Relaxed crystal structures

In2TaNbO6 (Imm2), relaxed in r2SCAN:
{"group": "Imm2", "cell": {"a": 7.514, "b": 7.495, "c": 10.584}, "sites": [["In", "4d", 0, 0.23, 0.519], ["In", "4c", 0.2737, 0, 0.7655], ["Ta", "4d", 0, 0.2509, -0.0205], ["Nb", "4c", 0.2484, 0, 0.23], ["O", "2a", 0, 0, 0.281], ["O", "2a", 0, 0, 0.9058], ["O", "2b", 0, 0.5, 0.6532], ["O", "2b", 0, 0.5, 0.0309], ["O", "8e", 0.1885, 0.1871, 0.0974], ["O", "8e", 0.1851, 0.3112, 0.8468]]}

GaSn2TaO6 (R3), relaxed in r2SCAN:
{"group": "R3", "cell": {"a": 5.125, "c": 21.889}, "sites": [["Sn", "3a", 0, 0, 0.106], ["Sn", "3a", 0, 0, 0.9024], ["Ta", "3a", 0, 0, 0.3373], ["Ga", "3a", 0, 0, 0.6713], ["O", "9b", 0.3521, 0, 0.0538], ["O", "9b", 0.6483, 0.0009, 0.9547]]}

Yb2AlTaO6 (P21/c), relaxed in r2SCAN:
{"group": "P2_1/n", "cell": {"a": 5.34, "b": 5.469, "c": 7.609, "beta": 89.72}, "sites": [["Yb", "4e", 0.9871, 0.0511, 0.2486], ["Al", "2c", 0.5, 0, 0.5], ["Ta", "2b", 0.5, 0, 0], ["O", "4e", 0.0828, 0.4807, 0.243], ["O", "4e", 0.7144, 0.2955, 0.0443], ["O", "4e", 0.7009, 0.2845, 0.4571]]}

Yb2ScTaO6 (P21/c), relaxed in r2SCAN:
{"group": "P2_1/n", "cell": {"a": 5.454, "b": 5.694, "c": 7.84, "beta": 89.86}, "sites": [["Yb", "4e", 0.9821, 0.0621, 0.2486], ["Sc", "2c", 0.5, 0, 0.5], ["Ta", "2b", 0.5, 0, 0], ["O", "4e", 0.108, 0.4633, 0.2566], ["O", "4e", 0.69, 0.2916, 0.0591], ["O", "4e", 0.7034, 0.3051, 0.4461]]}

Yb2LuTaO6 (P21/c), relaxed in r2SCAN:
{"group": "P2_1/n", "cell": {"a": 5.53, "b": 5.788, "c": 7.974, "beta": 90.1}, "sites": [["Yb", "4e", 0.9809, 0.0611, 0.2487], ["Lu", "2c", 0.5, 0, 0.5], ["Ta", "2b", 0.5, 0, 0], ["O", "4e", 0.117, 0.4554, 0.2629], ["O", "4e", 0.6815, 0.2886, 0.0652], ["O", "4e", 0.7069, 0.312, 0.4422]]}

Yb2ScTaO6 (R3), relaxed in r2SCAN:
{"group": "R3", "cell": {"a": 5.564, "c": 14.027}, "sites": [["Yb", "3a", 0, 0, 0], ["Yb", "3a", 0, 0, 0.4995], ["Ta", "3a", 0, 0, 0.7236], ["Sc", "3a", 0, 0, 0.2264], ["O", "9b", 0.0738, 0.3353, 0.7957], ["O", "9b", 0.0815, 0.7264, 0.2991]]}

Yb2ScTaO6 (P21/c), relaxed in r2SCANh:
{"group": "P2_1/n", "cell": {"a": 5.474, "b": 5.677, "c": 7.849, "beta": 89.94}, "sites": [["Yb", "4e", 0.9838, 0.0574, 0.2491], ["Sc", "2c", 0.5, 0, 0.5], ["Ta", "2b", 0.5, 0, 0], ["O", "4e", 0.1011, 0.4672, 0.257], ["O", "4e", 0.6931, 0.2891, 0.0554], ["O", "4e", 0.7074, 0.3031, 0.4489]]}

Yb2ScTaO6 (R3), relaxed in r2SCAN:
{"group": "R3", "cell": {"a": 5.482, "c": 14.999}, "sites": [["Yb", "3a", 0, 0, 0.364], ["Yb", "3a", 0, 0, 0.6375], ["Sc", "3a", 0, 0, 0.152], ["Ta", "3a", 0, 0, 0.8486], ["O", "9b", 0.3288, 0.0522, 0.247], ["O", "9b", 0.7004, 0.9775, 0.7603]]}

Yb2ScTaO6 (P-1), relaxed in r2SCAN:
{"group": "P-1", "cell": {"a": 6.359, "b": 6.451, "c": 6.461, "alpha": 91.62, "beta": 91.41, "gamma": 92.23}, "sites": [["Ta", "1a", 0, 0, 0], ["Ta", "1h", 0.5, 0.5, 0.5], ["Sc", "2i", 0.2474, 0.4344, 0.9375], ["Yb", "2i", 0.9422, 0.2481, 0.4306], ["Yb", "2i", 0.4346, 0.9382, 0.2467], ["O", "2i", 0.4249, 0.5495, 0.195], ["O", "2i", 0.2083, 0.4252, 0.5998], ["O", "2i", 0.5717, 0.2084, 0.4353], ["O", "2i", 0.2951, 0.1136, 0.9619], ["O", "2i", 0.9482, 0.3054, 0.0697], ["O", "2i", 0.0816, 0.9589, 0.2938]]}
